Relaxed point defects in Li3FeAl2O6 (C2/m)

Each is one defect in a periodic cell, named by the atoms that it adds and removes. Nearby atoms may have rearranged, and its site needn't be the most stable one. Unless it was free, the lattice is the bulk crystal's, which may come from another functional.

One O vacancy (Al16Fe8Li24O47, net moment 2 μB), relaxed in r2SCAN+U:
95
Lattice="-9.8916 0 -0.0086 4.9458 -8.5677 0.0043 6.5847 -17.1355 9.5176" pbc="T T T"
Li -4.959 -5.732 0.017
Li 0.014 -5.728 0.001
Li -7.428 -4.212 0.012
Li -4.995 -2.813 0.016
Li 0.019 -2.84 0.026
Li -2.49 -1.457 0.018
Li -4.943 -0.032 0.011
Li -7.433 -1.406 0.052
O -4.208 -10.074 1.348
O 0.786 -10.069 1.338
O 3.33 -8.626 1.277
O -1.498 -8.545 1.313
O -1.612 -5.773 1.268
O -3.991 -4.285 1.333
O 0.905 -4.276 1.334
O -6.677 -2.727 1.307
O 0.81 -7.078 1.354
O -6.66 -5.817 1.354
O -1.687 -2.81 1.357
O -4.297 -6.85 1.55
Al -3.122 -5.673 2.249
Al -5.9 -7.272 2.268
Fe -5.752 -4.312 2.27
Fe 4.166 -12.828 2.392
Al -3.267 -11.4 2.395
Al 1.636 -11.424 2.389
Al -0.865 -10.006 2.38
Al 4.121 -10.004 2.404
Fe 1.601 -8.596 2.392
Fe -3.32 -8.539 2.382
Al -0.814 -7.157 2.374
Al 1.648 -5.698 2.398
O 4.978 -14.344 3.422
O -2.571 -12.872 3.439
O 2.367 -12.879 3.427
O 0.059 -11.368 3.42
O 2.499 -10.067 3.425
O -5.135 -8.514 3.444
O 2.523 -7.064 3.43
O -2.434 -6.988 3.408
O 4.976 -11.355 3.457
O -2.401 -10.111 3.468
O -0.078 -8.566 3.455
Li 3.265 -14.298 4.744
Li -1.62 -11.457 4.693
Li -4.053 -10.025 4.718
Li 0.813 -9.99 4.749
Li -1.652 -8.659 4.727
Li -1.652 -17.089 4.754
Li 0.944 -15.886 4.788
Li 5.704 -15.693 4.779
Li -1.875 -14.238 4.808
Li -4.136 -12.816 4.757
Li 0.863 -12.625 4.793
Li 3.33 -11.366 4.772
O -0.874 -18.627 6.105
O 4.082 -18.629 6.106
O 1.724 -17.143 6.072
O 6.665 -17.13 6.107
O -0.875 -15.637 6.079
O 4.08 -15.639 6.105
O -3.352 -14.343 6.107
O 1.597 -14.35 6.066
O -0.758 -12.853 6.067
O 4.192 -12.847 6.1
O -3.346 -11.366 6.108
O 1.604 -11.35 6.091
Al -0.01 -19.987 7.146
Al 4.937 -19.986 7.141
Al 2.467 -18.569 7.133
Al 7.412 -18.563 7.142
Fe -0.012 -17.142 7.128
Fe 4.935 -17.132 7.146
Al 2.466 -15.709 7.128
Al -0.009 -14.28 7.102
Fe 2.465 -12.855 7.135
Fe 2.463 -21.413 7.16
Al -2.483 -15.707 7.152
Al 4.934 -14.276 7.152
O 3.333 -22.915 8.18
O 8.261 -22.913 8.181
O 0.733 -21.418 8.202
O 5.682 -21.42 8.166
O 3.334 -19.928 8.183
O 8.265 -19.926 8.184
O 0.859 -18.622 8.171
O 5.804 -18.632 8.184
O -1.732 -17.129 8.199
O 3.203 -17.135 8.179
O 0.856 -15.643 8.152
O 5.798 -15.642 8.198
Li 4.252 -24.324 9.479
Li 9.005 -24.26 9.506
Li 4.138 -21.388 9.488
Li 6.566 -17.281 9.493
